Relaxed structures: MgHg3Te4

In MgHg3Te4, every Mg atom was replaced by Zn or Pb. Each began in the structure of MgHg3Te4, and the atoms and the lattice relaxed within its symmetry.

MgHg3Te4 (P-43m), relaxed in WC (Quantum ESPRESSO):
{"group": "P-43m", "cell": {"a": 6.515}, "sites": [["Hg", "3c", 0, 0.5, 0.5], ["Mg", "1a", 0, 0, 0], ["Te", "4e", 0.2479, 0.2479, 0.2479]]}

MgHg3Te4 (P-43m), relaxed in revTPSS (VASP):
{"group": "P-43m", "cell": {"a": 6.554}, "sites": [["Hg", "3c", 0, 0.5, 0.5], ["Mg", "1a", 0, 0, 0], ["Te", "4e", 0.2477, 0.2477, 0.2477]]}

MgHg3Te4 (P-43m), relaxed in r2SCAN50 (VASP):
{"group": "P-43m", "cell": {"a": 6.461}, "sites": [["Hg", "3c", 0, 0.5, 0.5], ["Mg", "1a", 0, 0, 0], ["Te", "4e", 0.2479, 0.2479, 0.2479]]}

MgHg3Te4 (P-43m), relaxed in LDA (CP2K):
{"group": "P-43m", "cell": {"a": 6.463}, "sites": [["Hg", "3c", 0, 0.5, 0.5], ["Mg", "1a", 0, 0, 0], ["Te", "4e", 0.2489, 0.2489, 0.2489]]}

ZnHg3Te4 (P-43m), relaxed in SG4 (VASP):
{"group": "P-43m", "cell": {"a": 6.4}, "sites": [["Hg", "3c", 0, 0.5, 0.5], ["Te", "4e", 0.239, 0.239, 0.239], ["Zn", "1a", 0, 0, 0]]}

ZnHg3Te4 (P-43m), relaxed in WC (Quantum ESPRESSO):
{"group": "P-43m", "cell": {"a": 6.418}, "sites": [["Hg", "3c", 0, 0.5, 0.5], ["Te", "4e", 0.2387, 0.2387, 0.2387], ["Zn", "1a", 0, 0, 0]]}

ZnHg3Te4 (P-43m), relaxed in r2SCAN50 (VASP):
{"group": "P-43m", "cell": {"a": 6.381}, "sites": [["Hg", "3c", 0, 0.5, 0.5], ["Te", "4e", 0.2408, 0.2408, 0.2408], ["Zn", "1a", 0, 0, 0]]}

PbHg3Te4 (P-43m), relaxed in WC (Quantum ESPRESSO):
{"group": "P-43m", "cell": {"a": 6.711}, "sites": [["Hg", "3c", 0, 0.5, 0.5], ["Pb", "1a", 0, 0, 0], ["Te", "4e", 0.265, 0.265, 0.265]]}

PbHg3Te4 (P-43m), relaxed in revTPSS (VASP):
{"group": "P-43m", "cell": {"a": 6.768}, "sites": [["Hg", "3c", 0, 0.5, 0.5], ["Pb", "1a", 0, 0, 0], ["Te", "4e", 0.2655, 0.2655, 0.2655]]}

PbHg3Te4 (P-43m), relaxed in r2SCAN50 (VASP):
{"group": "P-43m", "cell": {"a": 6.676}, "sites": [["Hg", "3c", 0, 0.5, 0.5], ["Pb", "1a", 0, 0, 0], ["Te", "4e", 0.2663, 0.2663, 0.2663]]}
